Relaxed structures: amorphous SiO2/HfO2 with an oxide layer of 50% Ge and 50% V

Each slab has the added oxide between SiO2 below and HfO2 above. Learned potentials melted, quenched and relaxed it. DFT then relaxed only its middle, for up to 12 steps.

A slab (Ge4Hf24O114Si24V4), relaxed in r2SCAN:
170
Lattice="10.5 0 0 0 10.5 0 0 0 29" pbc="T T F"
O 7.592 0.254 5.026
O 5.003 0.852 5.016
O 8.409 8.034 5.031
O 2.281 0.068 5.302
O 10.147 10.115 5.252
O 7.334 5.437 5.403
O 4.732 4.597 5.466
O 6.743 2.852 5.571
Si 8.635 9.6 5.553
Si 6.46 1.243 5.686
O 2.041 4.934 5.739
Si 3.574 0.929 5.814
O 3.147 2.494 5.769
O 9.927 5.965 5.836
Si 8.407 6.592 5.861
Si 6.264 4.363 6.021
Si 3.355 4.049 6.154
Si 0.918 10.482 6.2
Si 0.693 5.272 6.607
O 0.814 1.424 6.923
O 8.428 9.501 7.162
O 3.861 0.274 7.29
O 6.341 0.931 7.278
O 0.218 3.897 7.272
O 7.872 6.981 7.353
O 0.94 9.397 7.404
O 5.873 8.886 7.469
O 6.105 4.55 7.653
O 3.555 4.084 7.78
O 1.153 6.205 7.835
Si 7.405 8.448 7.858
Si 5.293 10.36 7.931
Si 0.314 2.493 8.013
O 9.287 2.164 8.406
Si 4.897 4.13 8.693
Si 0.883 9.49 9.019
Si 1.072 6.528 9.422
O 7.769 8.358 9.424
O 10.165 10.479 9.366
O 1.072 2.433 9.489
O 4.907 10.382 9.522
Si 9.014 1.113 9.611
O 4.902 5.506 9.555
O 0.515 8.033 9.586
O 5.096 2.901 9.679
O 2.294 9.966 9.677
O 7.65 0.316 10.014
O 2.541 6.52 10.089
O 0.151 5.507 10.271
Si 3.569 0.054 10.466
Si 3.839 5.831 10.71
Si 7.83 9.321 10.716
O 3.317 1.608 10.922
O 9.37 2.011 10.91
Si 0.488 2.189 11.046
Si 4.246 2.914 11.078
O 3.467 4.331 11.286
O 6.631 8.68 11.612
O 9.185 9.397 11.611
O 4.529 6.891 11.704
O 0.858 0.734 11.75
Si 0.059 5.022 11.829
O 0.753 3.531 11.915
O 3.823 9.79 11.891
O 8.998 4.892 12.205
O 5.267 2.782 12.294
Si 5.879 7.46 12.376
Si 10.369 10.133 12.503
O 6.785 6.201 12.722
O 0.806 6.093 12.787
O 0.782 8.94 13.128
O 6.098 0.555 13.248
Si 7.883 5.16 13.346
Ge 4.71 10.006 13.368
O 9.633 0.567 13.594
O 7.186 3.726 13.725
O 5.346 8.326 13.706
V 6.08 2.3 13.771
Ge 1.119 7.404 13.923
O 8.525 5.882 14.607
O 2.723 7.177 14.56
O 4.9 2.392 14.87
O 8.306 8.989 14.887
O 3.914 10.151 14.916
Ge 8.775 0.149 15.037
O 7.535 1.528 15.123
O 0.342 7.211 15.511
O 1.684 2.075 15.601
Hf 4.9 8.122 15.812
O 9.587 3.329 15.876
O 4.542 6.08 15.884
Hf 8.781 7.323 15.933
Ge 7.953 2.814 16.315
O 9.766 0.494 16.401
Hf 3.345 1.16 16.375
O 6.864 4.134 16.432
Hf 2.488 6.434 16.517
O 6.697 7.217 16.465
V 0.666 3.03 16.577
O 1.352 4.555 16.614
O 5.895 9.675 16.784
O 3.387 8.09 17.055
Hf 5.819 5.532 17.438
O 5.029 1.444 17.518
O 9.065 8.676 17.556
O 2.575 10.452 17.555
O 8.019 1.911 17.82
O 8.771 6.234 17.809
O 2.88 2.675 18.028
O 3.805 5.593 18.112
O 0.281 2.331 18.177
V 5.852 10.436 18.331
Hf 9.445 0.122 18.365
O 1.184 6.637 18.408
V 7.843 7.912 18.743
O 6.481 6.939 18.942
O 6.048 3.923 18.953
O 7.443 9.65 18.965
O 4.689 9.622 19.069
Hf 4.593 2.59 19.204
O 0.583 10.06 19.257
Hf 9.918 5.858 19.37
Hf 2.504 9.681 19.422
Hf 2.61 5.959 19.647
O 6.065 1.317 19.734
Hf 1.663 2.703 19.676
Hf 7.656 2.661 19.705
O 0.953 4.557 19.819
O 8.961 7.578 20.05
O 3.13 1.068 20.1
O 8.901 1.123 20.1
O 8.782 4.325 20.064
O 3.12 7.834 20.127
O 3.388 4.025 20.178
O 2.136 2.59 21.785
O 7.385 2.594 21.796
O 2.134 6.094 21.789
O 7.381 6.096 21.802
O 2.132 9.585 21.785
O 7.379 9.589 21.798
O 4.665 2.59 21.986
O 9.912 2.591 21.99
O 4.664 6.09 21.983
O 9.91 6.091 21.99
O 4.661 9.587 21.991
O 9.908 9.587 21.994
Hf 3.552 0.838 22.268
Hf 8.8 0.839 22.28
Hf 3.55 4.339 22.268
Hf 8.798 4.34 22.283
Hf 3.547 7.838 22.271
Hf 8.794 7.839 22.284
Hf 0.89 2.587 23.373
Hf 6.135 2.588 23.38
Hf 0.884 6.088 23.376
Hf 6.129 6.089 23.383
Hf 0.888 9.585 23.375
Hf 6.133 9.587 23.383
O 2.183 0.836 23.739
O 2.183 4.335 23.742
O 2.183 7.841 23.749
O 4.988 0.84 23.802
O 7.43 0.841 23.751
O 10.243 0.839 23.802
O 4.986 4.341 23.799
O 7.429 4.336 23.757
O 10.242 4.341 23.804
O 4.986 7.835 23.802
O 7.429 7.843 23.763
O 10.241 7.836 23.807

A slab (Ge4Hf24O114Si24V4), relaxed in r2SCAN:
170
Lattice="10.5 0 0 0 10.5 0 0 0 30" pbc="T T F"
O 1.678 7.81 5.344
O 2.26 10.498 5.576
O 1.025 2.388 5.786
O 1.518 5.007 5.841
O 9.948 6.637 5.809
O 4.038 8.484 5.996
O 7.526 5.428 6.115
Si 1.042 6.544 6.125
Si 2.509 8.99 6.102
O 3.497 2.172 6.441
Si 2.102 1.363 6.451
O 5.747 3.474 6.516
O 9.637 4.157 6.534
O 5.216 6.1 6.476
O 5.687 0.768 6.601
Si 0.705 3.779 6.561
Si 9.001 5.64 6.663
Si 6.244 4.941 6.962
Si 4.938 7.596 7.004
Si 4.978 2.168 7.056
O 6.199 8.6 7.276
O 1.365 6.654 7.724
O 2.074 9.091 7.654
Si 6.011 10.142 7.743
O 1.629 1.094 8
O 0.963 3.523 8.163
O 8.922 6.267 8.155
O 7.383 0.137 8.411
O 4.189 7.248 8.372
O 9.574 1.588 8.46
O 6.573 4.87 8.569
Si 1.471 7.997 8.649
O 4.911 2.234 8.699
Si 0.591 2.062 8.803
O 4.709 10.22 8.768
O 10.448 8.305 9.076
Si 8.236 1.189 9.278
Si 9.292 7.226 9.383
O 7.51 2.606 9.679
Si 4.561 1.002 9.756
O 8.077 8.182 9.895
Si 6.727 4.007 9.979
Si 3.909 7.395 9.977
O 2.349 7.868 10
O 0.734 2.026 10.397
O 3.152 1.114 10.53
O 8.66 0.323 10.582
O 3.983 5.891 10.564
O 5.302 3.671 10.709
O 9.909 6.4 10.652
O 4.866 8.437 10.772
O 5.583 0.558 10.944
O 2.668 3.579 11.121
O 7.468 4.933 11.11
Si 8.395 9.308 11.064
Si 2.083 2.085 11.278
Si 4.012 4.453 11.296
Si 5.559 9.594 11.692
O 9.7 8.781 11.868
O 7.096 9.261 12.012
Si 9.898 7.18 12.085
Si 7.389 5.612 12.6
O 1.687 1.644 12.793
O 6.05 6.515 12.799
O 4.119 4.606 12.906
O 8.593 6.667 12.857
O 3.405 7.36 12.878
O 0.69 6.872 12.984
O 1.679 9.574 13.075
O 4.831 9.726 13.114
Ge 4.511 6.177 13.534
Ge 1.935 7.924 13.578
Si 1.795 0.452 13.917
O 7.583 4.658 13.871
Si 4.623 10.229 14.625
O 3.242 0.58 14.662
O 5.828 0.702 15.126
O 0.715 0.427 15.18
O 4.305 6.216 15.234
O 1.919 7.845 15.33
O 4.529 8.98 15.665
Hf 8.141 5.065 15.754
O 8.047 3.122 16.064
O 5.217 3.391 16.346
O 0.062 3.383 16.447
V 5.686 1.739 16.541
Ge 3.147 8.303 16.488
O 10.151 8.885 16.586
O 2.673 4.581 16.703
O 6.628 5.74 16.659
V 0.475 10.171 16.781
Hf 4.747 5.255 16.913
O 9.434 6.043 16.921
Ge 9.185 2.514 17.238
O 2.283 9.688 17.246
V 1.583 3.481 17.317
O 9.808 0.871 17.537
O 4.498 1.103 17.505
O 6.964 1.411 17.586
O 2.107 1.941 17.603
O 3.507 7.038 17.664
O 8.283 7.931 18.515
V 9.259 6.603 18.607
O 9.052 2.935 18.939
O 1.191 4.239 18.864
O 4.275 4.847 18.933
O 0.68 6.908 18.982
O 0.673 9.88 19.026
O 4.422 9.752 19.09
Hf 2.68 0.488 19.164
O 8.268 5.383 19.218
Hf 2.457 5.93 19.204
Hf 5.945 0.749 19.343
O 7.876 10.423 19.462
Hf 9.73 0.838 19.738
O 1.186 1.668 20.013
O 4.037 1.819 19.965
O 6.442 2.551 20.063
O 2.741 7.403 20.512
O 6.129 7.631 20.452
Hf 4.633 3.665 20.577
Hf 8.033 3.793 20.558
Hf 0.762 8.48 20.565
Hf 7.829 8.664 20.561
O 9.496 7.512 20.667
Hf 4.461 8.6 20.709
Hf 0.685 3.434 20.772
O 2.628 4.6 20.98
O 2.598 9.96 20.999
O 6.015 10.14 21.127
O 9.469 2.237 21.198
O 6.228 4.754 21.169
O 9.766 4.789 21.16
O 9.759 9.931 21.177
O 0.908 8.861 22.749
O 0.908 3.608 22.765
O 4.406 3.606 22.762
O 7.908 3.606 22.763
O 4.408 8.856 22.751
O 7.905 8.859 22.751
O 0.907 0.887 22.947
O 4.407 0.882 22.945
O 7.907 0.883 22.949
O 0.908 6.133 22.945
O 4.408 6.13 22.956
O 7.908 6.131 22.955
Hf 2.657 5.016 23.246
Hf 6.157 5.016 23.247
Hf 9.658 5.015 23.247
Hf 2.656 10.268 23.233
Hf 6.156 10.266 23.231
Hf 9.657 10.269 23.232
Hf 0.908 2.349 24.345
Hf 4.407 2.348 24.341
Hf 7.907 2.348 24.343
Hf 0.908 7.603 24.332
Hf 4.408 7.605 24.338
Hf 7.909 7.605 24.337
O 2.658 3.642 24.718
O 6.156 3.642 24.716
O 9.656 3.641 24.719
O 2.656 8.894 24.704
O 6.155 8.895 24.705
O 9.654 8.895 24.701
O 2.657 1.199 24.764
O 6.156 1.2 24.762
O 9.657 1.2 24.765
O 2.653 6.454 24.767
O 6.158 6.455 24.77
O 9.661 6.456 24.767

A slab (Ge4Hf24O114Si24V4), relaxed in r2SCAN:
170
Lattice="10.5 0 0 0 10.5 0 0 0 30" pbc="T T F"
O 0.426 2.668 5.333
O 5.72 2.302 5.398
O 3.056 2.138 5.456
O 8.345 2.953 5.486
O 6.562 4.777 5.964
Si 6.883 3.196 6.094
Si 4.426 1.811 6.247
Si 9.728 3.36 6.194
Si 1.737 2.535 6.289
O 10.031 4.957 6.319
O 4.343 6.039 6.288
O 3.531 8.483 6.367
O 1.696 6.511 6.467
O 4.562 0.267 6.623
Si 3.181 6.99 6.868
Si 5.746 5.693 7.013
O 1.871 3.975 7.058
Si 0.891 5.282 7.159
O 1.403 1.349 7.365
O 6.633 6.939 7.501
Si 4.098 9.515 7.489
O 4.299 2.592 7.67
O 6.863 2.815 7.688
O 9.836 2.84 7.748
O 9.449 0.381 8.223
Si 0.095 1.511 8.321
O 5.412 4.876 8.374
O 5.341 8.984 8.379
Si 5.512 3.273 8.489
O 3.284 7.019 8.503
O 7.892 8.933 8.55
O 2.936 9.624 8.641
O 0.522 5.616 8.697
Si 6.588 8.017 8.705
Si 8.524 10.177 9.326
Si 2.872 8.246 9.534
O 0.681 1.594 9.835
O 5.381 2.758 9.975
O 7.399 0.624 10.052
O 6.443 7.236 10.103
O 1.451 7.701 10.066
Si 1.009 6.13 10.182
O 9.494 9.609 10.471
O 2.204 5.116 10.659
O 3.773 8.562 10.846
O 2.807 0.49 11.229
O 6.646 4.725 11.177
Si 1.408 1.34 11.273
Si 5.686 3.433 11.406
O 10.402 6.207 11.375
Si 6.672 6.333 11.419
Si 6.866 0.722 11.609
O 5.458 10.4 11.725
Si 3.904 9.907 11.753
O 1.796 2.789 11.879
Si 2.626 4.177 11.928
O 4.236 3.852 12.017
Si 9.592 10.003 12.033
O 6.524 2.238 12.136
O 8.038 6.836 12.085
O 0.332 0.539 12.202
O 8.113 0.089 12.467
O 5.488 6.576 12.483
Si 9.573 7.016 12.523
O 9.933 8.591 12.748
O 2.186 5.025 13.23
O 3.518 9.542 13.302
O 9.484 2.159 14.041
O 9.734 6.407 14.02
Si 5.522 6.696 14.088
O 5.841 8.252 14.439
O 3.994 6.439 14.573
Si 2.685 5.443 14.704
O 6.674 5.736 14.731
Ge 4.487 9.301 14.716
O 5.23 0.332 15.174
O 3.308 4.154 15.441
O 1.471 6.158 15.531
V 9.376 2.385 15.593
Ge 10.35 6.821 15.606
O 8.04 3.521 15.916
O 0.416 3.184 16.102
O 3.551 8.758 16.113
Ge 7.585 5.183 16.15
O 10.377 8.405 16.321
O 9.347 0.871 16.449
O 9.144 5.935 16.643
O 5.438 2.614 16.741
V 5.046 0.975 16.783
Hf 4.396 4.306 17.068
O 3.446 0.805 17.245
O 5.785 7.86 17.176
O 6.291 5.256 17.346
O 3.517 6.224 17.376
V 4.247 7.89 17.514
Hf 10.146 9.919 17.622
Ge 1.119 2.968 17.664
O 6.079 0.167 17.912
O 2.633 3.76 18.042
O 1.029 1.288 18.217
O 8.754 9.402 18.791
O 3.991 9.153 18.857
O 0.25 3.816 18.956
O 1.183 9.412 18.958
O 1.035 6.507 19.083
O 8.076 6.877 19.123
Hf 2.699 0.348 19.208
O 4.706 4.309 19.187
O 8.027 4.361 19.245
O 7.776 1.52 19.263
O 4.606 6.812 19.346
Hf 2.837 5.736 19.441
Hf 9.68 5.675 19.418
O 4.603 1.373 19.487
Hf 6.425 5.76 19.548
V 6.342 0.777 19.648
O 2.501 1.962 20.514
Hf 8.234 8.46 20.522
Hf 4.388 3.027 20.705
Hf 8.051 3.034 20.73
Hf 0.958 8.337 20.686
Hf 4.485 8.323 20.707
Hf 0.776 2.986 20.809
O 6.404 9.917 20.785
O 2.753 7.224 20.904
O 9.812 7.154 20.851
O 6.375 7.423 20.887
O 9.72 1.935 20.988
O 6.233 2.051 21.041
O 2.752 4.467 21.054
O 2.845 9.814 21.074
O 6.303 4.581 21.19
O 9.816 4.556 21.16
O 9.874 9.621 21.202
O 1.048 3.417 22.795
O 4.55 3.417 22.792
O 8.057 3.414 22.795
O 1.047 8.668 22.784
O 4.549 8.669 22.785
O 8.053 8.664 22.787
O 1.047 0.695 22.979
O 4.551 0.695 22.981
O 8.051 0.691 22.976
O 1.046 5.942 22.987
O 4.547 5.941 22.988
O 8.05 5.941 22.987
Hf 2.795 4.827 23.277
Hf 6.298 4.829 23.279
Hf 9.798 4.824 23.282
Hf 2.797 10.08 23.265
Hf 6.299 10.078 23.268
Hf 9.799 10.074 23.265
Hf 1.047 2.159 24.374
Hf 4.55 2.163 24.374
Hf 8.051 2.157 24.374
Hf 1.046 7.416 24.371
Hf 4.546 7.417 24.371
Hf 8.049 7.414 24.373
O 2.8 3.454 24.749
O 6.297 3.455 24.748
O 2.795 8.708 24.737
O 6.294 8.709 24.743
O 9.798 8.706 24.743
O 2.798 1.013 24.793
O 6.303 1.013 24.797
O 9.797 1.008 24.795
O 9.799 3.451 24.757
O 2.795 6.267 24.801
O 6.298 6.269 24.801
O 9.796 6.265 24.804

A slab (Ge4Hf24O114Si24V4), relaxed in r2SCAN:
170
Lattice="10.5 0 0 0 10.5 0 0 0 30" pbc="T T F"
O 8.34 2.939 5.381
O 9.342 5.638 5.62
O 2.795 9.296 5.811
O 0.24 7.899 5.944
O 4.373 0.968 5.969
O 0.444 3.66 5.979
Si 9.357 4.074 6.067
O 2.63 5.498 6.085
O 7.881 7.636 6.341
O 5.598 9.187 6.391
O 5.832 3.13 6.509
Si 9.432 7.019 6.488
Si 4.148 9.952 6.516
O 2.979 3.093 6.586
Si 1.805 4.212 6.711
O 5.072 6.774 6.678
Si 1.552 8.604 6.684
Si 4.413 2.364 6.817
Si 7.42 2.819 6.789
Si 6.339 7.835 6.955
Si 3.541 6.37 7.133
O 8.438 3.956 7.465
O 2.469 7.542 7.548
O 0.802 9.751 7.547
O 7.462 1.465 7.722
O 9.897 6.681 8.028
O 3.784 10.035 8.109
O 1.189 4.68 8.168
O 4.423 2.023 8.405
O 3.766 5.393 8.408
O 6.7 7.83 8.533
Si 0.62 0.262 8.787
O 9.77 1.144 8.773
O 1.883 1.278 8.787
Si 3.447 0.871 8.97
Si 0.252 5.694 9.028
Si 8.202 1.289 9.177
O 5.849 4.481 9.722
O 1.268 6.788 9.713
Si 4.5 5.367 9.83
O 7.646 2.61 9.903
O 0.853 9.636 10.025
Si 6.235 7.742 10.091
O 9.66 5.304 10.188
O 4.879 6.882 10.232
O 3.611 0.619 10.512
O 8.346 0.295 10.564
Si 0.892 8.098 10.616
Si 6.499 3.384 10.716
O 7.44 6.918 10.77
O 5.887 9.175 10.796
O 3.52 4.721 10.909
O 9.85 7.807 11.038
Si 8.952 6.477 11.13
O 5.34 2.408 11.262
Si 4.043 1.578 11.728
O 1.896 7.888 11.894
O 7.209 4.037 11.973
Si 8.528 0.27 12.226
O 2.821 2.567 12.161
Si 2.941 4.205 12.321
Si 5.664 9.79 12.299
O 1.653 5.187 12.595
O 7.032 0.008 12.736
O 4.538 0.404 12.716
O 8.877 6.031 12.685
O 8.989 1.709 12.902
O 9.505 9.659 12.942
Si 1.833 6.763 13.109
Ge 7.623 5.029 13.321
O 5.31 8.546 13.273
O 3.941 4.33 13.575
O 6.154 5.716 13.88
O 0.499 7.244 13.921
O 3.137 6.735 14.053
Ge 0.014 8.905 14.174
Si 9.179 2.495 14.303
O 1.433 9.905 14.331
O 8.417 3.928 14.431
O 0.28 2.734 14.591
V 4.543 5.651 14.652
V 5.526 8.759 15.004
O 7.216 9.126 15.058
O 4.497 10.03 15.499
O 8.576 1.704 15.603
O 8.034 6.533 15.639
O 5.067 7.3 15.619
O 2.652 1.772 15.766
V 1.403 2.841 15.947
O 9.88 8.703 15.852
Hf 2.544 10.129 15.913
O 4.532 4.852 16.037
O 1.85 4.513 16.47
O 2.237 8.32 16.662
Hf 7.974 8.36 16.704
Ge 7.626 2.321 16.936
Ge 8.225 5.386 16.88
O 6.2 1.392 17.045
O 7.077 4.044 17.113
O 9.717 4.521 17.212
O 0.928 10.487 17.155
O 0.599 2.388 17.317
O 6.239 8.773 17.448
Hf 0.595 8.464 17.602
V 0.816 4.862 17.849
O 8.335 6.664 18.145
O 0.743 6.485 18.205
O 8.992 9.605 18.279
O 8.699 2.158 18.352
O 3.737 9.99 18.439
O 3.837 2.795 18.496
O 4.859 6.311 18.518
Hf 10.387 0.817 18.648
Hf 5.092 1.062 18.667
Hf 5.143 4.429 18.943
Hf 5.134 8.18 19.002
O 1.306 4.101 19.274
O 0.918 9.31 19.397
O 6.194 2.534 19.561
O 6.213 10.273 19.678
O 1.36 1.299 19.889
O 6.874 4.819 19.896
O 6.764 7.831 20.134
Hf 2.69 2.852 20.168
Hf 7.999 2.971 20.186
Hf 8.188 6.339 20.201
Hf 7.986 9.599 20.17
Hf 2.63 9.933 20.189
O 9.034 0.987 20.528
O 3.866 1.122 20.601
O 4.029 4.375 20.583
O 9.24 4.557 20.606
O 3.838 8.361 20.574
O 9.242 8.031 20.666
O 2.729 2.825 22.29
O 7.981 2.824 22.28
O 2.73 6.324 22.291
O 7.982 6.324 22.28
O 2.729 9.826 22.291
O 7.98 9.826 22.281
O 0.008 2.822 22.481
O 5.255 2.82 22.485
O 0.009 6.322 22.479
O 5.255 6.319 22.484
O 0.007 9.82 22.482
O 5.255 9.82 22.485
Hf 4.142 1.071 22.777
Hf 9.394 1.071 22.765
Hf 4.142 4.57 22.777
Hf 9.394 4.571 22.765
Hf 4.143 8.07 22.776
Hf 9.395 8.07 22.765
Hf 1.477 2.82 23.873
Hf 6.731 2.819 23.867
Hf 1.477 6.32 23.872
Hf 6.731 6.319 23.866
Hf 1.477 9.819 23.873
Hf 6.731 9.819 23.867
O 2.771 1.074 24.25
O 8.024 1.073 24.238
O 2.771 4.571 24.249
O 8.024 4.572 24.236
O 2.772 8.073 24.247
O 8.023 8.072 24.235
O 0.331 1.07 24.293
O 5.584 1.069 24.298
O 0.33 4.571 24.295
O 5.584 4.57 24.298
O 0.33 8.069 24.295
O 5.584 8.069 24.298

A slab (Ge4Hf24O114Si24V4), relaxed in r2SCAN:
170
Lattice="10.5 0 0 0 10.5 0 0 0 30" pbc="T T F"
O 6.88 1.986 5.477
O 9.453 3.037 5.467
O 0.9 5.006 5.571
O 8.8 5.603 5.692
O 7.811 8.13 5.713
O 8.746 0.333 5.851
O 3.539 5.602 5.869
O 6.226 5.941 5.971
O 4.389 0.881 6.13
Si 8.409 1.913 6.053
Si 9.922 4.499 6.087
O 1.839 7.519 6.081
O 4.967 3.49 6.176
Si 2.026 5.938 6.335
Si 7.684 6.596 6.314
Si 5.539 1.998 6.4
O 10.185 8.838 6.4
O 2.057 10.131 6.382
Si 4.941 5.082 6.487
Si 8.664 9.329 6.461
Si 1.22 8.806 6.824
Si 3.386 0.126 7.171
O 8.416 2.32 7.624
O 10.035 4.465 7.716
O 5.978 1.661 7.946
O 1.813 5.718 7.935
O 7.998 6.759 7.928
O 3.985 9.291 7.857
O 8.048 9.364 7.981
O 4.933 5.23 8.091
O 3.024 1.074 8.415
O 1.264 8.725 8.446
O 1.68 3.224 8.513
Si 0.859 4.606 8.63
O 5.887 7.891 8.64
Si 7.259 2.281 8.74
Si 7.469 8.053 8.78
Si 4.512 8.521 9.158
Si 2.809 2.388 9.303
O 6.761 3.712 9.34
O 10.234 0.086 9.422
Si 5.276 4.377 9.422
O 4.196 3.175 9.537
O 3.591 7.369 9.814
Si 0.691 9.318 9.785
O 7.798 1.325 9.908
O 0.307 4.908 10.137
O 7.786 8.038 10.352
O 4.891 9.553 10.405
Si 9.2 0.79 10.476
O 10.332 8.184 10.541
O 2.213 1.983 10.74
O 5.163 5.419 10.686
O 1.899 9.698 10.78
O 2.671 5.088 10.868
Si 3.786 6.246 10.973
O 10.024 2.03 11.074
Si 8.968 8.523 11.343
Si 1.186 4.946 11.496
O 8.853 10.134 11.558
Si 0.972 2.091 11.78
O 5.484 1.206 11.9
Si 5.009 10.123 11.906
O 1.09 3.596 12.395
O 3.499 6.946 12.43
Si 2.04 9.97 12.371
O 0.955 6.188 12.501
O 1.17 0.788 12.738
O 3.595 10.201 12.685
O 9.021 7.835 12.77
O 6 9.291 12.876
Si 2.069 7.122 13.238
O 1.585 8.664 13.213
V 5.514 2.156 13.382
O 6.953 2.958 13.463
O 8.303 5.265 13.566
O 9.588 2.429 13.828
O 4.093 3.065 13.836
V 8.529 6.74 14.078
O 6.98 7.464 14.533
Ge 6.767 9.197 14.459
O 8.063 10.354 14.539
O 5.795 1.119 14.698
O 2.193 6.647 14.779
Hf 8.025 1.808 14.93
O 1.854 2.194 15.007
Ge 0.235 2.736 15.085
Ge 3.364 2.981 15.472
O 9.478 6.735 15.519
O 0.231 4.454 15.568
O 5.375 4.364 15.788
Ge 1.647 5.496 15.95
O 5.973 9.31 16.095
O 9.71 1.831 16.21
O 7.959 3.984 16.236
O 2.937 4.431 16.331
O 4.048 1.835 16.541
Hf 5.516 0.638 16.91
V 6.494 4.626 16.906
O 7.304 1.446 16.958
Hf 9.33 5.474 17.141
O 7.172 6.282 17.234
O 0.935 6.074 17.412
Hf 6.305 8.073 18.019
Hf 9.012 1.719 18.149
O 9.624 3.834 18.332
O 0.768 1.391 18.373
O 6.087 3.822 18.396
O 4.731 7.191 18.417
O 1.242 8.716 18.488
O 5.32 10.12 18.573
O 9.402 6.67 18.749
O 9.145 10.414 18.808
O 3.479 1.997 19.261
Hf 0.954 6.967 19.322
V 1.812 2.104 19.581
O 1.391 3.721 19.613
Hf 0.417 10.02 19.625
O 7.1 7.792 19.764
O 8.159 2.462 19.878
O 2.635 6.509 20.134
O 2.267 0.157 20.292
Hf 6.475 3.548 20.348
Hf 4.267 0.251 20.384
Hf 9.844 3.708 20.392
Hf 4.454 6.947 20.425
O 8.021 4.943 20.596
Hf 8.625 6.835 20.614
O 10.407 8.364 20.717
O 5.521 1.798 20.916
O 0.295 1.865 20.869
O 5.416 5.254 20.907
O 10.497 5.59 20.869
O 4.89 8.866 20.919
O 4.054 0.058 22.577
O 9.303 0.055 22.574
O 4.053 3.555 22.578
O 9.302 3.55 22.57
O 4.053 7.055 22.577
O 9.301 7.054 22.57
O 1.334 0.054 22.768
O 6.583 0.06 22.772
O 1.333 3.557 22.765
O 6.582 3.557 22.771
O 1.332 7.055 22.77
O 6.582 7.058 22.777
Hf 0.218 1.804 23.051
Hf 5.467 1.808 23.061
Hf 0.22 5.303 23.052
Hf 5.47 5.307 23.062
Hf 0.22 8.805 23.053
Hf 5.471 8.809 23.06
Hf 2.806 0.055 24.16
Hf 8.057 0.057 24.16
Hf 2.804 3.555 24.16
Hf 8.058 3.555 24.158
Hf 2.806 7.054 24.162
Hf 8.06 7.055 24.161
O 4.103 1.805 24.537
O 9.355 1.806 24.53
O 4.104 5.306 24.536
O 9.356 5.303 24.527
O 4.104 8.805 24.533
O 9.356 8.8 24.529
O 1.661 1.807 24.577
O 6.912 1.808 24.585
O 1.661 5.305 24.582
O 6.914 5.306 24.588
O 1.661 8.806 24.583
O 6.914 8.811 24.587
